Relaxed structures: Al0.4375Ga0.5625N/In0.125Al0.875N on In0.125Al0.875N(0001)

Each layer is strained to the substrate's lattice, and an alloy is one quasirandom cell.

Bulk Al0.4375Ga0.5625N, strained in its (0001) plane (7 Al, 9 Ga and 16 N atoms), relaxed in r2SCAN+rVV10:
32
Lattice="6.314 0 0 -3.157 5.4681 0 0 0 10.1777" pbc="T T T"
N 3.197 3.665 0.612
N 1.545 0.89 0.69
N 4.769 0.933 0.673
N -0.037 3.626 0.702
Al 0.005 1.823 1.282
Ga 3.155 1.831 1.275
Al -1.584 4.555 1.281
Ga 1.588 4.552 1.273
N 0.035 1.839 3.179
N 3.123 1.846 3.221
N 1.585 4.517 3.226
N -1.584 4.556 3.19
Al 1.577 0.908 3.791
Ga 4.737 0.915 3.808
Al -0.006 3.644 3.777
Al 3.163 3.646 3.805
N 1.614 0.928 5.69
N -0.002 3.647 5.668
N 3.159 3.606 5.696
N 4.7 0.93 5.758
Ga 0.008 1.826 6.332
Al 3.148 1.828 6.338
Ga 1.579 4.546 6.343
Ga -1.579 4.556 6.333
N 3.15 1.863 8.244
N 0.004 1.826 8.274
N -1.611 4.538 8.286
N 1.608 4.533 8.302
Ga 1.582 0.911 8.908
Ga 4.729 0.916 8.895
Ga -0.006 3.647 8.921
Al 3.16 3.641 8.895

A superlattice of the two layers (32 Al, 12 Ga, 4 In and 48 N atoms), relaxed in r2SCAN:
96
Lattice="6.314 0 0 -3.157 5.4681 0 0 0 30.4767" pbc="T T T"
N 4.758 0.91 0.64
N 3.199 3.665 0.59
N 1.556 0.865 0.654
N -0.038 3.62 0.885
Al 0.004 1.784 1.292
Ga 3.154 1.821 1.261
Al -1.6 4.555 1.325
Ga 1.606 4.551 1.318
N 0.031 1.81 3.192
N 3.118 1.839 3.219
N -1.602 4.554 3.223
N 1.593 4.514 3.26
Al 1.575 0.901 3.807
Ga 4.731 0.909 3.825
Al -0.01 3.629 3.762
Al 3.16 3.634 3.828
N 1.616 0.924 5.702
N -0.005 3.638 5.661
N 3.157 3.595 5.713
N 4.696 0.926 5.772
Ga 0.007 1.822 6.332
Ga -1.578 4.55 6.331
Ga 1.573 4.539 6.34
Al 3.146 1.821 6.35
N 0.004 1.826 8.275
N 3.149 1.86 8.253
N -1.61 4.537 8.286
N 1.606 4.531 8.302
Ga 1.579 0.909 8.909
Ga 4.731 0.915 8.893
Ga -0.007 3.645 8.919
Al 3.16 3.641 8.884
N 3.197 3.671 10.774
N 1.542 0.894 10.871
N 4.773 0.937 10.852
N -0.037 3.628 10.878
Ga 3.156 1.841 11.431
Al -1.586 4.556 11.444
Ga 1.591 4.552 11.437
Al 0.005 1.83 11.468
N -1.588 4.557 13.349
N 0.037 1.854 13.376
N 3.123 1.865 13.37
N 1.59 4.518 13.387
Al 1.598 0.907 13.936
Ga 4.718 0.916 13.953
Al -0.005 3.674 13.955
Al 3.165 3.652 13.978
N 1.714 0.853 15.81
N 0 3.801 15.849
N 4.607 0.857 15.879
N 3.161 3.645 15.892
In 0.014 1.82 16.518
Al 3.151 1.823 16.509
Al -1.585 4.584 16.468
Al 1.589 4.575 16.476
N -1.704 4.648 18.364
N 1.702 4.642 18.369
N 3.153 1.826 18.457
N 0.001 1.694 18.622
Al 3.157 3.667 19.034
Al 1.587 0.902 19.107
Al 4.725 0.901 19.099
In -0.003 3.7 19.124
N 1.59 0.893 21.018
N 4.725 0.893 21.013
N 3.158 3.649 20.962
N 0 3.644 21.237
Al 0 1.792 21.637
Al 3.158 1.827 21.584
Al -1.602 4.555 21.648
Al 1.603 4.556 21.646
N 0 1.807 23.545
N 3.159 1.837 23.473
N -1.604 4.556 23.524
N 1.606 4.557 23.523
Al 1.604 0.906 24.08
Al 4.712 0.906 24.083
Al 3.158 3.636 24.12
Al 0.002 3.666 24.065
N 1.717 0.853 25.944
N 4.601 0.853 25.949
N 3.158 3.634 26.024
N 0.003 3.794 25.962
In 0.003 1.814 26.625
Al 3.157 1.813 26.633
Al -1.582 4.577 26.582
Al 1.585 4.577 26.59
N -1.699 4.641 28.473
N 1.7 4.639 28.486
N 3.156 1.819 28.578
N 0.003 1.69 28.728
Al 3.162 3.665 29.14
Al 1.586 0.893 29.216
Al 4.729 0.899 29.211
In -0.004 3.694 29.247

A superlattice of the two layers (32 Al, 13 Ga, 3 In and 48 N atoms), relaxed in r2SCAN:
96
Lattice="6.314 0 0 -3.157 5.4681 0 0 0 30.4767" pbc="T T T"
N 3.12 1.84 0.623
N 0.034 1.813 0.652
N 1.598 4.516 0.666
N -1.599 4.555 0.683
Al -0.001 3.635 1.21
Al 1.583 0.906 1.255
Ga 4.728 0.908 1.264
Al 3.157 3.631 1.266
N 0.001 3.641 3.112
N 1.62 0.926 3.153
N 4.696 0.924 3.215
N 3.157 3.593 3.156
Ga 0.008 1.823 3.78
Al 3.149 1.822 3.803
Ga -1.576 4.548 3.778
Ga 1.577 4.539 3.793
N 0.005 1.823 5.729
N 3.151 1.859 5.708
N -1.61 4.533 5.739
N 1.609 4.528 5.757
Ga 4.732 0.911 6.35
Al 3.161 3.639 6.348
Ga 1.58 0.905 6.362
Ga -0.005 3.643 6.375
N 3.198 3.666 8.247
N 1.545 0.887 8.326
N 4.772 0.93 8.311
N -0.036 3.625 8.337
Al 0.006 1.823 8.917
Ga 3.155 1.83 8.9
Ga 1.588 4.549 8.91
Al -1.582 4.553 8.917
N 0.036 1.842 10.816
N 3.123 1.847 10.845
N -1.581 4.555 10.831
N 1.584 4.516 10.868
Al 1.582 0.911 11.418
Ga 4.734 0.919 11.431
Al -0.005 3.642 11.427
Al 3.165 3.641 11.436
N 1.625 0.935 13.315
N -0.001 3.644 13.334
N 3.163 3.596 13.327
N 4.695 0.937 13.378
Ga 0.01 1.802 13.965
Al 3.152 1.825 13.989
Ga -1.593 4.57 13.957
Ga 1.599 4.561 13.96
N 0.005 1.676 15.907
N 3.155 1.824 15.927
N -1.703 4.633 15.9
N 1.705 4.629 15.903
Al 1.575 0.909 16.544
Al 4.741 0.909 16.535
Al 3.158 3.653 16.534
In 0 3.645 16.57
N 3.158 3.652 18.449
N 1.575 0.914 18.466
N 4.74 0.914 18.461
N 0 3.647 18.692
Al 3.158 1.832 19.045
Al 0 1.806 19.119
Al -1.601 4.568 19.103
Al 1.602 4.568 19.101
N 3.157 1.839 20.94
N -0.001 1.815 21.023
N -1.602 4.567 20.988
N 1.601 4.567 20.987
Al 0 3.675 21.54
Al 1.603 0.912 21.556
Al 4.71 0.912 21.557
Al 3.156 3.643 21.583
N 1.713 0.857 23.425
N 4.598 0.857 23.426
N -0.001 3.798 23.443
N 3.155 3.638 23.494
In -0.001 1.817 24.113
Al 3.156 1.818 24.112
Al -1.587 4.58 24.065
Al 1.584 4.581 24.067
N -1.707 4.643 25.963
N 1.702 4.643 25.967
N 3.155 1.824 26.062
N -0.003 1.689 26.223
Al 3.156 3.666 26.641
Al 1.587 0.897 26.706
Al 4.723 0.898 26.709
In -0.003 3.699 26.725
N 1.589 0.885 28.619
N 4.72 0.888 28.626
N 3.157 3.646 28.579
N -0.004 3.642 28.841
Al 0.001 1.786 29.232
Al 3.152 1.819 29.201
Al -1.601 4.555 29.268
Al 1.597 4.552 29.261
